Relaxed structures from a DFT study of the gas-phase ligand exchange MoOF4 + Al(CH3)2Cl → MoOClF3 + Al(CH3)2F

They can include metastable forms and fragments. Learned potentials proposed many of the starting structures.

The products' complex (1 Al, 2 C, 1 Cl, 4 F, 6 H, 1 Mo and 1 O atoms, singlet), relaxed in ωB97X-D3(BJ):
16
pbc="F F F"
Mo 0.69 0.369 -2.243
F -0.899 0.174 -1
F 0.695 -1.463 -2.111
F 1.389 0.065 -0.171
F 2.39 0.384 -2.868
O -0.206 0.542 -3.594
Al -0.159 -0.131 0.713
C -0.486 -1.988 1.16
H -0.229 -2.661 0.326
H 0.11 -2.302 2.034
H -1.545 -2.162 1.417
C -0.558 1.422 1.805
H -0.342 2.372 1.29
H 0.034 1.413 2.737
H -1.62 1.439 2.103
Cl 0.735 2.528 -1.598

The products' complex (1 Al, 2 C, 1 Cl, 4 F, 6 H, 1 Mo and 1 O atoms, singlet), relaxed in ωB97X-V:
16
pbc="F F F"
Mo 0.694 0.371 -2.254
F -0.889 0.186 -1.003
F 0.701 -1.459 -2.112
F 1.378 0.075 -0.176
F 2.393 0.375 -2.879
O -0.205 0.537 -3.604
Al -0.164 -0.131 0.726
C -0.488 -1.994 1.159
H -0.232 -2.663 0.32
H 0.111 -2.315 2.03
H -1.546 -2.173 1.418
C -0.564 1.422 1.821
H -0.354 2.374 1.305
H 0.033 1.416 2.751
H -1.625 1.437 2.126
Cl 0.757 2.541 -1.629

An intermediate (1 Al, 2 C, 1 Cl, 4 F, 6 H, 1 Mo and 1 O atoms, singlet), relaxed in ωB97X-D3(BJ):
16
pbc="F F F"
Mo -1.277 0.481 2.058
F -2.616 1.703 1.918
F -0.949 0.839 -0.087
F 0.009 1.783 2.14
F -2.309 -0.854 1.345
O -1.327 0.051 3.632
Al 0.399 -0.134 -0.711
C -0.255 -1.613 -1.777
H -1.142 -2.078 -1.316
H 0.51 -2.399 -1.896
H -0.542 -1.286 -2.791
C 1.981 0.954 -0.967
H 2.118 1.664 -0.134
H 1.924 1.543 -1.898
H 2.893 0.336 -1.031
Cl 0.585 -0.991 1.514

The reactants' complex (1 Al, 2 C, 1 Cl, 4 F, 6 H, 1 Mo and 1 O atoms, singlet), relaxed in ωB97X-D3(BJ):
16
pbc="F F F"
Mo 0.793 -0.99 1.565
F 0.051 0.611 2.071
F 1.397 -2.314 0.461
F 2.462 -0.494 2.08
F -0.958 -1.236 0.582
O 0.273 -1.909 2.812
Al -0.69 -0.206 -0.92
C 1.226 0.384 -0.515
H 2.139 -0.227 -0.596
H 1.423 1.278 0.096
H 1.139 0.785 -1.546
C -1.959 1.251 -0.896
H -1.794 1.944 -1.738
H -1.888 1.835 0.037
H -2.994 0.881 -0.981
Cl -0.619 -1.591 -2.513

The reactants' complex (1 Al, 2 C, 1 Cl, 4 F, 6 H, 1 Mo and 1 O atoms, singlet), relaxed in ωB97X-V:
16
pbc="F F F"
Mo 0.795 -1.019 1.591
F 0.089 0.591 2.105
F 1.379 -2.332 0.467
F 2.473 -0.539 2.082
F -0.94 -1.208 0.592
O 0.289 -1.939 2.84
Al -0.687 -0.18 -0.943
C 1.23 0.399 -0.528
H 2.147 -0.213 -0.56
H 1.407 1.306 0.073
H 1.197 0.779 -1.573
C -1.978 1.262 -0.91
H -1.831 1.958 -1.755
H -1.91 1.851 0.021
H -3.01 0.878 -0.987
Cl -0.651 -1.596 -2.514
